Relaxed crystal structures

CuC2S2 (P6/mmm), relaxed in r2SCAN+rVV10:
{"group": "P6/mmm", "cell": {"a": 8.708, "c": 3.51}, "sites": [["Cu", "3f", 0.5, 0, 0], ["C", "6l", 0.0934, 0.1868, 0], ["S", "6l", 0.2076, 0.4152, 0]]}

As2SeS2 (Cm), relaxed in r2SCAN+rVV10:
{"group": "Cm", "cell": {"a": 6.079, "b": 10.94, "c": 4.6, "beta": 118.83}, "sites": [["As", "4b", 0.095, 0.3339, 0.285], ["Se", "2a", 0.6069, 0, 0.9462], ["S", "4b", 0.1688, 0.1804, 0.0061]]}

B2SeS2 (Cm), relaxed in r2SCAN+rVV10:
{"group": "Cm", "cell": {"a": 11.011, "b": 19.095, "c": 4.086, "beta": 118.45}, "sites": [["B", "4b", 0.0625, 0.0857, 0], ["B", "4b", 0.0813, 0.2396, -0.025], ["B", "4b", 0.8378, 0.174, -0.0295], ["S", "4b", 0.8976, 0.0849, -0.0135], ["S", "4b", 0.1677, 0.1589, -0.0006], ["S", "4b", 0.9174, 0.2555, -0.0338], ["Se", "2a", 0.1654, 0, 0.0259], ["Se", "4b", 0.1586, 0.3319, -0.0355]]}

B2SeS2 (Cm), relaxed in r2SCAN+rVV10:
{"group": "Cm", "cell": {"a": 5.513, "b": 9.736, "c": 4.047, "beta": 118.03}, "sites": [["B", "4b", 0, 0.3276, 0], ["Se", "2a", 0.6863, 0, 1.0139], ["S", "4b", 0.1701, 0.1672, -0.0001]]}

B2SeS2 (P21/m), relaxed in r2SCAN+rVV10:
{"group": "P2_1/m", "cell": {"a": 8.535, "b": 7.086, "c": 8.344, "beta": 119.99}, "sites": [["B", "2e", -0.0035, 0.25, -0.0109], ["B", "2e", 0.444, 0.25, 0.1713], ["B", "2e", 0.8261, 0.25, 0.268], ["B", "2e", 0.7305, 0.25, 0.5644], ["Se", "2e", 0.2023, 0.25, 0.9475], ["Se", "2e", 0.0442, 0.25, 0.2433], ["S", "2e", 0.7648, 0.25, 0.7994], ["S", "2e", 0.4875, 0.25, 0.4043], ["S", "2e", 0.5985, 0.25, 0.0807], ["S", "2e", 0.9118, 0.25, 0.5151]]}

B2SeS2 (P21/m), relaxed in r2SCAN+rVV10:
{"group": "P2_1/m", "cell": {"a": 8.44, "b": 7.178, "c": 8.256, "beta": 119.1}, "sites": [["B", "2e", 0.5789, 0.25, 0.8672], ["B", "2e", -0.0025, 0.25, 0.0295], ["B", "2e", 0.4089, 0.25, 0.1293], ["B", "2e", 0.3165, 0.25, 0.437], ["Se", "2e", 0.0518, 0.25, 0.2841], ["Se", "2e", 0.1634, 0.25, 0.9268], ["S", "2e", 0.7716, 0.25, 0.8265], ["S", "2e", 0.6119, 0.25, 0.1016], ["S", "2e", 0.3509, 0.25, 0.6734], ["S", "2e", 0.4948, 0.25, 0.379]]}

B2SeS2 (P21/m), relaxed in r2SCAN+rVV10:
{"group": "P2_1/m", "cell": {"a": 8.532, "b": 7.227, "c": 8.335, "beta": 120.01}, "sites": [["B", "2e", 0.5703, 0.25, 0.8512], ["B", "2e", 0.0184, 0.25, 0.0333], ["B", "2e", 0.4001, 0.25, 0.1294], ["B", "2e", 0.304, 0.25, 0.4263], ["Se", "2e", 0.7759, 0.25, 0.8088], ["Se", "2e", 0.6189, 0.25, 0.1058], ["S", "2e", 0.3387, 0.25, 0.6615], ["S", "2e", 0.0609, 0.25, 0.2662], ["S", "2e", 0.1722, 0.25, 0.9416], ["S", "2e", 0.4855, 0.25, 0.377]]}

B2SeS2 (P21/m), relaxed in r2SCAN:
{"group": "P2_1/m", "cell": {"a": 8.568, "b": 7.501, "c": 8.379, "beta": 120.05}, "sites": [["B", "2e", -0.0029, 0.25, -0.0107], ["B", "2e", 0.4451, 0.25, 0.1722], ["B", "2e", 0.8261, 0.25, 0.2678], ["B", "2e", 0.7321, 0.25, 0.5641], ["Se", "2e", 0.2032, 0.25, 0.9494], ["Se", "2e", 0.0429, 0.25, 0.2421], ["S", "2e", 0.7668, 0.25, 0.7986], ["S", "2e", 0.4897, 0.25, 0.4048], ["S", "2e", 0.5987, 0.25, 0.0816], ["S", "2e", 0.9123, 0.25, 0.5144]]}

As2SeS2 (Pmn21), relaxed in r2SCAN+rVV10:
{"group": "Pmn2_1", "cell": {"a": 11.237, "b": 4.37, "c": 5.318}, "sites": [["As", "4b", 0.1591, 0.8839, 0.5], ["S", "4b", 0.1872, 0.7954, 0.9249], ["Se", "2a", 0, 0.2617, 0.4971]]}

B2SeS2 (Cm), relaxed in r2SCAN+rVV10:
{"group": "Cm", "cell": {"a": 11.014, "b": 19.083, "c": 5.157, "beta": 136.17}, "sites": [["B", "4b", 0.0625, 0.0858, 0], ["B", "4b", 0.0795, 0.2398, -0.018], ["B", "4b", 0.8369, 0.1741, -0.0186], ["S", "4b", 0.8967, 0.0851, -0.0102], ["S", "4b", 0.1651, 0.1589, -0.0079], ["S", "4b", 0.9158, 0.2558, -0.0221], ["Se", "2a", 0.1675, 0, 0.0194], ["Se", "4b", 0.1544, 0.3319, -0.0315]]}

B2SeS2 (R32), relaxed in r2SCAN+rVV10:
{"group": "R32", "cell": {"a": 11.003, "c": 11.622}, "sites": [["B", "18f", 0.6513, 0.1715, 0.0071], ["S", "18f", 0.4879, 0.1702, 0.0095], ["Se", "9d", 0.6639, 0, 0]]}

P2SeS2 (Cm), relaxed in r2SCAN:
{"group": "Cm", "cell": {"a": 5.841, "b": 10.497, "c": 5.249, "beta": 115.9}, "sites": [["P", "4b", 0.08, 0.3311, 0.243], ["Se", "2a", 0.6053, 0, 0.9787], ["S", "4b", 0.1764, 0.1891, 0.0099]]}

As2TeS2 (Cm), relaxed in r2SCAN+rVV10:
{"group": "Cm", "cell": {"a": 6.147, "b": 11.56, "c": 4.585, "beta": 119.57}, "sites": [["As", "4b", 0.095, 0.3264, 0.285], ["Te", "2a", 0.633, 0, 0.9413], ["S", "4b", 0.1716, 0.1832, -0.0037]]}
